Relaxed structures: Cu(111) on TaN-ended TaN(0001) (ε-TaN structure)

The metal film is strained to fit the substrate, and the learned potential PET-MAD placed it. DFT then relaxed the substrate's upper half and the film's two nearest planes, with the rest of the film rigid.

The substrate's slab alone (27 N and 27 Ta atoms), relaxed in r2SCAN+rVV10:
54
Lattice="7.7835 4.4938 0 -7.7835 4.4938 0 0 0 26.4719" pbc="T T F"
Ta -2.594 1.499 5.5
Ta 2.595 1.499 5.5
Ta -5.191 2.997 5.5
Ta -0.002 2.997 5.5
Ta 5.187 2.997 5.5
Ta 0.001 5.993 5.5
Ta 0 0.001 6.877
N -1.014 1.757 6.923
N -3.609 2.737 6.92
N 1.579 2.737 6.92
N -5.755 4.495 6.921
Ta -2.595 4.495 6.877
N -0.566 4.495 6.921
Ta 2.594 4.495 6.877
N 4.623 4.495 6.921
N -3.609 6.251 6.923
N 1.58 6.251 6.923
N -1.015 7.231 6.92
Ta -2.595 1.498 8.369
Ta 2.595 1.498 8.369
Ta -5.189 2.996 8.369
Ta 0 2.996 8.369
Ta 5.189 2.996 8.369
Ta 0 5.992 8.369
Ta -2.596 4.493 9.749
Ta 2.594 4.493 9.749
Ta 7.783 4.493 9.749
N -1.015 1.756 9.811
N -3.61 2.736 9.812
N 1.579 2.736 9.812
N -5.756 4.493 9.812
N -0.567 4.493 9.812
N 4.622 4.493 9.812
N -3.609 6.25 9.811
N 1.58 6.25 9.811
N -1.015 7.23 9.812
Ta 2.593 1.497 11.384
Ta -0.002 2.995 11.384
Ta 5.187 2.995 11.384
Ta -0.002 5.991 11.384
Ta 5.187 5.991 11.384
Ta 2.593 7.489 11.384
N -0.967 1.669 12.567
N -3.562 2.821 12.567
N 1.627 2.821 12.567
N -5.856 4.492 12.567
Ta -2.597 4.492 12.564
N -0.668 4.492 12.567
Ta 2.592 4.492 12.564
N 4.521 4.492 12.567
Ta 7.781 4.492 12.564
N -3.561 6.163 12.567
N 1.628 6.163 12.567
N -0.967 7.315 12.567

The strained film alone (52 Cu atoms), relaxed in r2SCAN+rVV10:
52
Lattice="7.7835 4.4938 0 -7.7835 4.4938 0 0 0 26.4719" pbc="T T F"
Cu -0.017 0.737 14.884
Cu -2.412 1.428 14.884
Cu 1.779 2.465 14.884
Cu -0.616 3.157 14.884
Cu 5.97 3.502 14.884
Cu -3.011 3.848 14.884
Cu 3.575 4.194 14.884
Cu -5.406 4.539 14.884
Cu 1.18 4.885 14.884
Cu -1.215 5.576 14.884
Cu -3.609 6.268 14.884
Cu 2.977 6.613 14.884
Cu 0.582 7.305 14.884
Cu 0.382 2.12 16.94
Cu -2.013 2.811 16.94
Cu 4.573 3.157 16.94
Cu -4.408 3.502 16.94
Cu 2.178 3.848 16.94
Cu -6.803 4.194 16.94
Cu -0.217 4.539 16.94
Cu 6.369 4.885 16.94
Cu -2.612 5.231 16.94
Cu 3.974 5.576 16.94
Cu -5.007 5.922 16.94
Cu 1.579 6.268 16.94
Cu -0.815 6.959 16.94
Cu 1.38 1.082 18.996
Cu -1.015 1.774 18.996
Cu -3.41 2.465 18.996
Cu 3.176 2.811 18.996
Cu 0.781 3.502 18.996
Cu -1.614 4.194 18.996
Cu 4.972 4.539 18.996
Cu -4.009 4.885 18.996
Cu 2.577 5.231 18.996
Cu 0.182 5.922 18.996
Cu -2.213 6.613 18.996
Cu 1.979 7.65 18.996
Cu -0.416 8.342 18.996
Cu -0.017 0.737 21.052
Cu -2.412 1.428 21.052
Cu 1.779 2.465 21.052
Cu -0.616 3.157 21.052
Cu 5.97 3.502 21.052
Cu -3.011 3.848 21.052
Cu 3.575 4.194 21.052
Cu -5.406 4.539 21.052
Cu 1.18 4.885 21.052
Cu -1.215 5.576 21.052
Cu -3.609 6.268 21.052
Cu 2.977 6.613 21.052
Cu 0.582 7.305 21.052
